Relaxed structures: Pm-3m CsBr(100) on C2/m Ga2O3(100)

2 cells of CsBr(100) on 2 of Ga2O3(100), with [01-1] along [001]; the film is strained by +0.7% and −3.9% in the plane and +1.1% along its normal. The learned potential PET-MAD placed the film on the substrate, for up to three pairs of terminations. DFT then relaxed up to 6 Å on each side of the interface, with the rest of the substrate held and the rest of the film rigid, and the same atoms of each slab alone.

The interface (10 Br, 10 Cs, 32 Ga and 48 O atoms), relaxed in r2SCAN+rVV10:
100
Lattice="0 5.807 0 -6.0793 0 0 0 0 60.48" pbc="T T F"
O -4.562 1.219 7.513
O -1.522 1.219 7.513
O -4.56 4.522 7.531
O -1.52 4.522 7.531
Ga -3.042 5.777 7.79
Ga -0.002 5.777 7.79
Ga -4.56 2.866 8.391
Ga -1.52 2.866 8.391
O -3.04 2.854 9.453
O 0 2.854 9.453
O -3.04 5.8 9.681
O 0 5.8 9.681
Ga -4.559 5.769 10.695
Ga -1.52 5.769 10.695
Ga -3.042 2.958 11.401
Ga -0.002 2.958 11.401
O -4.561 4.153 11.536
O -1.522 4.153 11.536
O -4.561 1.573 11.606
O -1.521 1.573 11.606
O -3.04 2.749 13.425
O 0 2.749 13.425
O -3.04 0.141 13.513
O 0 0.141 13.513
Ga -4.559 1.353 13.593
Ga -1.52 1.353 13.593
Ga -3.04 4.341 14.4
Ga 0 4.341 14.4
O -4.559 4.299 15.439
O -1.52 4.299 15.439
O -4.559 1.485 15.523
O -1.52 1.485 15.523
Ga -3.04 1.442 16.562
Ga 0 1.442 16.562
Ga -4.559 4.431 17.369
Ga -1.52 4.431 17.369
O -3.04 5.643 17.449
O 0 5.643 17.449
O -3.04 3.035 17.537
O 0 3.035 17.537
O -4.559 4.206 19.366
O -1.52 4.206 19.366
O -4.559 1.599 19.454
O -1.52 1.599 19.454
Ga -3.04 2.811 19.534
Ga 0 2.811 19.534
Ga -4.559 5.799 20.342
Ga -1.52 5.799 20.342
O -3.04 5.756 21.381
O 0 5.756 21.381
O -3.04 2.943 21.464
O 0 2.943 21.464
Ga -4.559 2.9 22.503
Ga -1.52 2.9 22.503
Ga -3.04 0.081 23.311
Ga 0 0.081 23.311
O -4.559 1.293 23.391
O -1.52 1.293 23.391
O -4.559 4.492 23.479
O -1.52 4.492 23.479
O -6.078 5.665 25.303
O -3.04 5.665 25.303
O -6.078 3.081 25.377
O -3.04 3.081 25.377
Ga -4.559 4.279 25.489
Ga -1.519 4.278 25.492
Ga -6.075 1.467 26.226
Ga -3.042 1.467 26.226
O -4.558 1.436 27.249
O -1.519 1.435 27.237
O -4.557 4.382 27.436
O -1.519 4.382 27.439
Ga -6.074 4.37 28.49
Ga -3.042 4.37 28.492
Ga -1.518 1.46 29.13
Ga -4.557 1.458 29.153
O -3.032 0.202 29.386
O -0.003 0.202 29.385
O -3.034 2.721 29.366
O -0.002 2.721 29.366
Cs -1.489 4.376 32.014
Br -4.525 4.381 33.645
Br -1.481 1.474 33.733
Cs -4.519 1.478 35.725
Cs -1.476 4.382 35.977
Br -1.475 1.479 38.018
Br -4.514 4.382 38.018
Cs -4.514 1.479 40.177
Cs -1.475 4.382 40.177
Br -1.475 1.479 42.337
Br -4.514 4.382 42.337
Cs -4.514 1.479 44.496
Cs -1.475 4.382 44.496
Br -1.475 1.479 46.656
Br -4.514 4.382 46.656
Cs -4.514 1.478 48.706
Cs -1.474 4.381 48.937
Br -4.512 4.377 50.938
Br -1.473 1.479 51.063
Cs -4.515 1.473 52.801

The strained slab of Pm-3m CsBr(100) alone (10 Br and 10 Cs atoms), relaxed in r2SCAN+rVV10:
20
Lattice="0 5.807 0 -6.0793 0 0 0 0 34.56" pbc="T T F"
Cs -1.458 4.389 6.897
Br -4.498 4.391 8.546
Br -1.459 1.486 8.685
Cs -4.5 1.488 10.665
Cs -1.461 4.391 10.921
Br -1.46 1.489 12.962
Br -4.5 4.392 12.962
Cs -4.5 1.489 15.121
Cs -1.46 4.392 15.121
Br -1.46 1.489 17.281
Br -4.5 4.392 17.281
Cs -4.5 1.489 19.44
Cs -1.46 4.392 19.44
Br -1.46 1.489 21.599
Br -4.5 4.392 21.599
Cs -4.5 1.488 23.649
Cs -1.46 4.391 23.881
Br -4.498 4.387 25.882
Br -1.459 1.489 26.007
Cs -4.5 1.483 27.745

The interface (10 Br, 10 Cs, 32 Ga and 48 O atoms), relaxed in r2SCAN+rVV10:
100
Lattice="0 5.807 0 -6.0793 0 0 0 0 60.48" pbc="T T F"
O -4.562 1.219 7.586
O -1.522 1.219 7.586
O -4.56 4.522 7.604
O -1.52 4.522 7.604
Ga -3.042 5.777 7.863
Ga -0.002 5.777 7.863
Ga -4.56 2.866 8.464
Ga -1.52 2.866 8.464
O -3.04 2.854 9.526
O 0 2.854 9.526
O -3.04 5.8 9.754
O 0 5.8 9.754
Ga -4.559 5.769 10.768
Ga -1.52 5.769 10.768
Ga -3.042 2.958 11.474
Ga -0.002 2.958 11.474
O -4.561 4.153 11.609
O -1.522 4.153 11.609
O -4.561 1.573 11.679
O -1.521 1.573 11.679
O -3.04 2.749 13.498
O 0 2.749 13.498
O -3.04 0.141 13.586
O 0 0.141 13.586
Ga -4.559 1.353 13.666
Ga -1.52 1.353 13.666
Ga -3.04 4.341 14.473
Ga 0 4.341 14.473
O -4.559 4.299 15.512
O -1.52 4.299 15.512
O -4.559 1.485 15.596
O -1.52 1.485 15.596
Ga -3.04 1.442 16.635
Ga 0 1.442 16.635
Ga -4.559 4.431 17.442
Ga -1.52 4.431 17.442
O -3.04 5.643 17.522
O 0 5.643 17.522
O -3.04 3.035 17.61
O 0 3.035 17.61
O -4.559 4.206 19.439
O -1.52 4.206 19.439
O -4.559 1.599 19.527
O -1.52 1.599 19.527
Ga -3.04 2.811 19.607
Ga 0 2.811 19.607
Ga -4.559 5.799 20.415
Ga -1.52 5.799 20.415
O -3.04 2.943 21.537
O 0 2.943 21.537
O -3.04 5.756 21.453
O 0 5.756 21.453
Ga -4.559 2.9 22.576
Ga -1.52 2.9 22.576
Ga -3.04 0.081 23.384
Ga 0 0.081 23.384
O -4.559 1.293 23.464
O -1.52 1.293 23.464
O -4.559 4.492 23.552
O -1.52 4.492 23.552
O -3.033 3.078 25.446
O -0.006 3.078 25.446
O -3.032 5.667 25.373
O -0.007 5.667 25.373
Ga -4.559 4.272 25.557
Ga -1.52 4.281 25.561
Ga -3.018 1.467 26.303
Ga -0.019 1.467 26.302
O -4.559 1.435 27.283
O -1.519 1.438 27.359
O -4.559 4.385 27.489
O -1.519 4.384 27.51
Ga -6.072 4.371 28.552
Ga -3.046 4.371 28.552
Ga -4.559 1.46 29.155
Ga -1.519 1.46 29.297
O -6.051 2.731 29.435
O -3.066 2.731 29.435
O -6.051 0.192 29.458
O -3.066 0.192 29.458
Br -1.519 1.49 32.05
Cs -4.558 1.481 33.623
Cs -1.51 4.392 33.807
Br -4.551 4.385 35.777
Br -1.513 1.484 35.992
Cs -4.554 1.483 38.055
Cs -1.514 4.387 38.055
Br -1.514 1.483 40.215
Br -4.554 4.387 40.215
Cs -4.554 1.483 42.374
Cs -1.514 4.387 42.374
Br -1.514 1.483 44.534
Br -4.554 4.387 44.534
Cs -4.554 1.483 46.693
Cs -1.514 4.387 46.693
Br -4.55 4.386 48.751
Br -1.509 1.478 48.965
Cs -4.555 1.482 50.971
Cs -1.519 4.379 51.112
Br -4.559 4.39 52.891

The strained slab of Pm-3m CsBr(100) alone (10 Br and 10 Cs atoms), relaxed in r2SCAN+rVV10:
20
Lattice="0 5.807 0 -6.0793 0 0 0 0 34.56" pbc="T T F"
Br -1.518 1.484 6.814
Cs -4.558 1.479 8.542
Cs -1.516 4.386 8.685
Br -4.555 4.384 10.684
Br -1.516 1.482 10.9
Cs -4.556 1.482 12.962
Cs -1.517 4.386 12.962
Br -1.517 1.482 15.121
Br -4.556 4.386 15.121
Cs -4.556 1.482 17.281
Cs -1.517 4.386 17.281
Br -1.517 1.482 19.44
Br -4.556 4.386 19.44
Cs -4.556 1.482 21.6
Cs -1.517 4.386 21.6
Br -4.552 4.385 23.658
Br -1.512 1.477 23.871
Cs -4.558 1.481 25.877
Cs -1.522 4.378 26.019
Br -4.562 4.389 27.797
